Relaxed structures from a DFT study of Ir(CH2CHCH2)(CH2CHCH) adsorbed on Ir(211)

They can include metastable forms and reference structures, such as a clean host or a free molecule. Learned potentials proposed many of the starting structures, and made any amorphous part.

A slab (C6H9Ir73), relaxed in rev-vdW-DF2 with the first 36 atoms held:
88
Lattice="10.5678 0 0 -2.1136 10.3543 0 0 0 25" pbc="T T F"
Ir 9.511 0.863 6
Ir 7.397 2.589 6
Ir 5.284 4.314 6
Ir 3.17 6.04 6
Ir 1.057 7.766 6
Ir -1.057 9.492 6
Ir 3.523 0 6.788
Ir 1.409 1.726 6.788
Ir -0.705 3.451 6.788
Ir 7.75 5.177 6.788
Ir 5.636 6.903 6.788
Ir 3.523 8.629 6.788
Ir 5.988 0.863 7.575
Ir 3.875 2.589 7.575
Ir 1.761 4.314 7.575
Ir -0.352 6.04 7.575
Ir 8.102 7.766 7.575
Ir 5.988 9.492 7.575
Ir 0 0 8.363
Ir 8.454 1.726 8.363
Ir 6.341 3.451 8.363
Ir 4.227 5.177 8.363
Ir 2.114 6.903 8.363
Ir 0 8.629 8.363
Ir 2.466 0.863 9.151
Ir 0.352 2.589 9.151
Ir 8.806 4.314 9.151
Ir 6.693 6.04 9.151
Ir 4.579 7.766 9.151
Ir 2.466 9.492 9.151
Ir 7.045 0 9.938
Ir 4.932 1.726 9.938
Ir 2.818 3.451 9.938
Ir 0.705 5.177 9.938
Ir -1.409 6.903 9.938
Ir 7.045 8.629 9.938
Ir 9.497 0.841 10.713
Ir 7.376 2.574 10.695
Ir 5.263 4.299 10.711
Ir 3.159 6.024 10.711
Ir 1.049 7.741 10.715
Ir -1.065 9.469 10.704
Ir 1.387 1.705 11.475
Ir 9.849 3.418 11.477
Ir 7.731 5.157 11.463
Ir 5.617 6.886 11.456
Ir 3.511 8.606 11.46
Ir 1.399 10.329 11.462
Ir 6.001 0.87 12.261
Ir 3.902 2.588 12.284
Ir 1.764 4.316 12.258
Ir -0.354 6.054 12.281
Ir 8.102 7.781 12.264
Ir 5.983 9.499 12.282
Ir 0.02 0.003 13.104
Ir 8.451 1.753 13.114
Ir 6.349 3.457 13.085
Ir 2.121 6.902 13.143
Ir 0.005 8.64 13.108
Ir 4.234 5.184 13.16
Ir 2.493 0.852 13.786
Ir 8.797 4.319 13.786
Ir 6.68 6.029 13.777
Ir 4.579 7.731 13.776
Ir 2.452 9.481 13.771
Ir 0.338 2.549 13.882
Ir 2.759 3.388 14.504
Ir 0.654 5.093 14.507
Ir 9.142 6.831 14.518
Ir 4.916 1.708 14.553
Ir 7.069 8.553 14.581
Ir 4.875 10.231 14.57
Ir 9.367 0.826 15.382
H 6.785 3.13 15.951
H -0.851 10.125 15.998
C 5.981 2.449 16.254
H -1.483 7.826 16.435
C 8.228 8.568 16.374
C 7.639 0.422 16.464
C -1.831 9.964 16.465
C 6.378 1.107 16.62
H 5.239 2.916 16.911
H 5.659 0.561 17.245
H 7.509 8.279 17.159
H 5.631 9.942 17.172
C 10.355 0.636 17.313
H 0.431 1.501 17.499
H 9.653 0.401 18.116

A slab (C6H9Ir73), relaxed in rev-vdW-DF2 with the first 36 atoms held:
88
Lattice="10.5678 0 0 -2.1136 10.3543 0 0 0 25" pbc="T T F"
Ir 9.511 0.863 6
Ir 7.397 2.589 6
Ir 5.284 4.314 6
Ir 3.17 6.04 6
Ir 1.057 7.766 6
Ir -1.057 9.492 6
Ir 3.523 0 6.788
Ir 1.409 1.726 6.788
Ir -0.705 3.451 6.788
Ir 7.75 5.177 6.788
Ir 5.636 6.903 6.788
Ir 3.523 8.629 6.788
Ir 5.988 0.863 7.575
Ir 3.875 2.589 7.575
Ir 1.761 4.314 7.575
Ir -0.352 6.04 7.575
Ir 8.102 7.766 7.575
Ir 5.988 9.492 7.575
Ir 0 0 8.363
Ir 8.454 1.726 8.363
Ir 6.341 3.451 8.363
Ir 4.227 5.177 8.363
Ir 2.114 6.903 8.363
Ir 0 8.629 8.363
Ir 2.466 0.863 9.151
Ir 0.352 2.589 9.151
Ir 8.806 4.314 9.151
Ir 6.693 6.04 9.151
Ir 4.579 7.766 9.151
Ir 2.466 9.492 9.151
Ir 7.045 0 9.938
Ir 4.932 1.726 9.938
Ir 2.818 3.451 9.938
Ir 0.705 5.177 9.938
Ir -1.409 6.903 9.938
Ir 7.045 8.629 9.938
Ir 9.502 0.844 10.716
Ir 7.388 2.573 10.709
Ir 5.273 4.29 10.715
Ir 3.151 6.025 10.7
Ir 1.04 7.759 10.708
Ir -1.066 9.478 10.71
Ir 1.386 1.708 11.46
Ir 9.839 3.432 11.482
Ir 7.741 5.147 11.485
Ir 5.619 6.866 11.478
Ir 3.501 8.607 11.463
Ir 1.389 10.337 11.454
Ir 5.991 0.876 12.256
Ir 3.856 2.603 12.265
Ir 1.764 4.325 12.259
Ir -0.34 6.026 12.283
Ir 8.102 7.757 12.251
Ir 5.997 9.499 12.254
Ir 8.455 1.709 13.101
Ir 6.353 3.447 13.119
Ir 4.213 5.21 13.109
Ir 2.11 6.907 13.084
Ir -2.105 10.351 13.144
Ir 0.006 8.63 13.156
Ir 2.463 0.827 13.774
Ir 0.341 2.574 13.771
Ir 6.666 6.022 13.837
Ir 4.568 7.784 13.792
Ir 2.458 9.497 13.78
Ir 8.8 4.288 13.919
Ir 4.937 1.68 14.522
Ir 0.7 5.159 14.548
Ir 9.101 6.882 14.505
Ir 6.989 8.567 14.501
Ir 4.878 10.291 14.504
Ir 2.773 3.319 14.57
Ir 5.243 4.264 15.411
H 8.128 2.663 15.949
C 8.303 3.75 15.933
H 2.614 6.512 15.941
C 1.816 5.823 16.244
C 3.504 3.806 16.448
H 9.213 3.974 16.517
C 7.145 4.493 16.509
C 2.234 4.48 16.602
H 7.324 5.563 16.673
H 1.091 6.282 16.928
H 3.613 2.967 17.147
H 1.526 3.928 17.233
C 6.139 3.893 17.322
H 6.174 2.816 17.518
H 5.668 4.49 18.11

A slab (C6H9Ir73), relaxed in rev-vdW-DF2 with the first 36 atoms held:
88
Lattice="10.5678 0 0 -2.1136 10.3543 0 0 0 25" pbc="T T F"
Ir 9.511 0.863 6
Ir 7.397 2.589 6
Ir 5.284 4.314 6
Ir 3.17 6.04 6
Ir 1.057 7.766 6
Ir -1.057 9.492 6
Ir 3.523 0 6.788
Ir 1.409 1.726 6.788
Ir -0.705 3.451 6.788
Ir 7.75 5.177 6.788
Ir 5.636 6.903 6.788
Ir 3.523 8.629 6.788
Ir 5.988 0.863 7.575
Ir 3.875 2.589 7.575
Ir 1.761 4.314 7.575
Ir -0.352 6.04 7.575
Ir 8.102 7.766 7.575
Ir 5.988 9.492 7.575
Ir 0 0 8.363
Ir 8.454 1.726 8.363
Ir 6.341 3.451 8.363
Ir 4.227 5.177 8.363
Ir 2.114 6.903 8.363
Ir 0 8.629 8.363
Ir 2.466 0.863 9.151
Ir 0.352 2.589 9.151
Ir 8.806 4.314 9.151
Ir 6.693 6.04 9.151
Ir 4.579 7.766 9.151
Ir 2.466 9.492 9.151
Ir 7.045 0 9.938
Ir 4.932 1.726 9.938
Ir 2.818 3.451 9.938
Ir 0.705 5.177 9.938
Ir -1.409 6.903 9.938
Ir 7.045 8.629 9.938
Ir 9.498 0.845 10.713
Ir 7.387 2.565 10.71
Ir 5.277 4.29 10.698
Ir 3.158 6.028 10.72
Ir 1.034 7.756 10.7
Ir -1.078 9.475 10.715
Ir 1.385 1.71 11.459
Ir 9.849 3.425 11.46
Ir 7.735 5.149 11.463
Ir 5.608 6.885 11.474
Ir 3.5 8.597 11.48
Ir 1.392 10.337 11.458
Ir 1.764 4.328 12.236
Ir 5.991 0.886 12.272
Ir 3.867 2.607 12.261
Ir -0.331 6.033 12.269
Ir 8.127 7.763 12.287
Ir 5.988 9.492 12.264
Ir 8.453 1.727 13.143
Ir 6.333 3.455 13.101
Ir 4.23 5.197 13.12
Ir 0.017 8.634 13.118
Ir 0.001 0.011 13.156
Ir 2.109 6.914 13.154
Ir 2.446 0.82 13.765
Ir 0.333 2.579 13.781
Ir 8.78 4.29 13.776
Ir 6.715 6.033 13.777
Ir 2.45 9.53 13.785
Ir 4.56 7.751 13.877
Ir 9.12 6.881 14.523
Ir 6.985 8.57 14.508
Ir 4.868 10.299 14.509
Ir 4.865 1.731 14.58
Ir 2.738 3.355 14.559
Ir 0.652 5.106 14.566
Ir 3.13 5.923 15.427
H 5.628 4.73 15.703
C 4.209 3.087 16.018
H 1.789 8.262 16.075
C 4.704 4.463 16.232
H -0.562 6.997 16.326
C 0.073 6.029 16.369
C 2.217 7.455 16.68
H 3.813 2.596 16.925
C 1.421 6.305 16.926
H -0.496 5.299 16.957
C 4.248 5.361 17.226
H 2.926 7.787 17.442
H 4.905 6.187 17.516
H 1.664 5.678 17.789
H 3.582 4.996 18.014

A slab (C6H9Ir73), relaxed in rev-vdW-DF2 with the first 36 atoms held:
88
Lattice="10.5678 0 0 -2.1136 10.3543 0 0 0 25" pbc="T T F"
Ir 9.511 0.863 6
Ir 7.397 2.589 6
Ir 5.284 4.314 6
Ir 3.17 6.04 6
Ir 1.057 7.766 6
Ir -1.057 9.492 6
Ir 3.523 0 6.788
Ir 1.409 1.726 6.788
Ir -0.705 3.451 6.788
Ir 7.75 5.177 6.788
Ir 5.636 6.903 6.788
Ir 3.523 8.629 6.788
Ir 5.988 0.863 7.575
Ir 3.875 2.589 7.575
Ir 1.761 4.314 7.575
Ir -0.352 6.04 7.575
Ir 8.102 7.766 7.575
Ir 5.988 9.492 7.575
Ir 0 0 8.363
Ir 8.454 1.726 8.363
Ir 6.341 3.451 8.363
Ir 4.227 5.177 8.363
Ir 2.114 6.903 8.363
Ir 0 8.629 8.363
Ir 2.466 0.863 9.151
Ir 0.352 2.589 9.151
Ir 8.806 4.314 9.151
Ir 6.693 6.04 9.151
Ir 4.579 7.766 9.151
Ir 2.466 9.492 9.151
Ir 7.045 0 9.938
Ir 4.932 1.726 9.938
Ir 2.818 3.451 9.938
Ir 0.705 5.177 9.938
Ir -1.409 6.903 9.938
Ir 7.045 8.629 9.938
Ir 9.499 0.838 10.723
Ir 7.376 2.576 10.701
Ir 5.261 4.299 10.711
Ir 3.16 6.027 10.71
Ir 1.044 7.745 10.721
Ir -1.068 9.472 10.705
Ir 1.386 1.703 11.472
Ir 9.842 3.414 11.47
Ir 7.729 5.158 11.457
Ir 5.617 6.882 11.455
Ir 3.504 8.607 11.457
Ir 1.394 10.328 11.458
Ir 5.995 0.874 12.264
Ir 3.899 2.58 12.287
Ir 1.765 4.317 12.254
Ir -0.343 6.046 12.256
Ir 8.105 7.785 12.258
Ir 5.974 9.501 12.265
Ir 8.447 1.746 13.12
Ir 6.347 3.46 13.085
Ir 2.116 6.903 13.145
Ir -0.007 8.632 13.137
Ir 0.023 0.003 13.188
Ir 4.229 5.184 13.151
Ir 2.485 0.848 13.79
Ir 0.33 2.573 13.83
Ir 8.793 4.333 13.786
Ir 6.684 6.031 13.775
Ir 4.576 7.731 13.774
Ir 2.448 9.477 13.769
Ir 2.752 3.396 14.5
Ir 0.648 5.108 14.502
Ir 9.102 6.833 14.502
Ir 7.033 8.557 14.522
Ir 4.909 1.713 14.556
Ir 4.874 10.216 14.562
Ir 9.371 0.892 15.444
H 6.766 3.161 15.945
C 5.957 2.489 16.253
C 7.592 0.446 16.438
C 6.334 1.139 16.6
H 1.278 1.424 16.608
H -1.481 9.369 16.684
H 5.216 2.96 16.908
C 0.293 1.132 16.983
H -0.508 3.155 16.991
C 8.364 10.118 17.017
H 5.613 0.594 17.224
C 9.833 2.107 17.197
H 5.595 9.979 17.162
H 7.623 9.768 17.74
H 9.076 1.935 17.966

A slab (C6H9Ir73), relaxed in rev-vdW-DF2 with the first 36 atoms held:
88
Lattice="10.5678 0 0 -2.1136 10.3543 0 0 0 25" pbc="T T F"
Ir 9.511 0.863 6
Ir 7.397 2.589 6
Ir 5.284 4.314 6
Ir 3.17 6.04 6
Ir 1.057 7.766 6
Ir -1.057 9.492 6
Ir 3.523 0 6.788
Ir 1.409 1.726 6.788
Ir -0.705 3.451 6.788
Ir 7.75 5.177 6.788
Ir 5.636 6.903 6.788
Ir 3.523 8.629 6.788
Ir 5.988 0.863 7.575
Ir 3.875 2.589 7.575
Ir 1.761 4.314 7.575
Ir -0.352 6.04 7.575
Ir 8.102 7.766 7.575
Ir 5.988 9.492 7.575
Ir 0 0 8.363
Ir 8.454 1.726 8.363
Ir 6.341 3.451 8.363
Ir 4.227 5.177 8.363
Ir 2.114 6.903 8.363
Ir 0 8.629 8.363
Ir 2.466 0.863 9.151
Ir 0.352 2.589 9.151
Ir 8.806 4.314 9.151
Ir 6.693 6.04 9.151
Ir 4.579 7.766 9.151
Ir 2.466 9.492 9.151
Ir 7.045 0 9.938
Ir 4.932 1.726 9.938
Ir 2.818 3.451 9.938
Ir 0.705 5.177 9.938
Ir -1.409 6.903 9.938
Ir 7.045 8.629 9.938
Ir 9.502 0.844 10.717
Ir 7.392 2.568 10.709
Ir 5.283 4.292 10.686
Ir 3.162 6.021 10.705
Ir 1.046 7.746 10.718
Ir -1.068 9.487 10.71
Ir 1.387 1.709 11.46
Ir 9.847 3.429 11.457
Ir 7.718 5.171 11.497
Ir 5.624 6.876 11.496
Ir 3.504 8.601 11.476
Ir 1.384 10.334 11.467
Ir 5.997 0.871 12.256
Ir 3.873 2.597 12.261
Ir 1.758 4.323 12.254
Ir -0.339 6.041 12.263
Ir 8.113 7.773 12.262
Ir 5.969 9.461 12.256
Ir 8.469 1.723 13.145
Ir 6.346 3.426 13.077
Ir 4.27 5.138 13.052
Ir 2.092 6.935 13.099
Ir -0.005 8.622 13.116
Ir -2.107 10.35 13.172
Ir 2.455 0.865 13.783
Ir 0.349 2.573 13.784
Ir 8.792 4.275 13.759
Ir 2.462 9.524 13.793
Ir 6.705 5.999 13.976
Ir 4.547 7.738 13.969
Ir 4.87 1.672 14.505
Ir 2.806 3.45 14.538
Ir 9.159 6.818 14.547
Ir 7.033 8.644 14.5
Ir 4.875 10.338 14.505
Ir 0.606 5.082 14.617
Ir 3.039 5.961 15.246
H 5.518 4.381 15.844
C 6.315 5.125 15.927
C 4.618 7.065 15.977
C 5.955 6.487 16.141
H 7.239 4.759 16.382
C -0.476 7.019 16.429
H -0.043 8.028 16.493
C 0.515 5.928 16.631
H 6.673 7.106 16.703
H 4.396 7.86 16.706
C 1.911 6.242 17.016
H 0.099 5.022 17.105
H -1.356 6.927 17.093
H 2.072 7.29 17.319
H 2.329 5.549 17.764
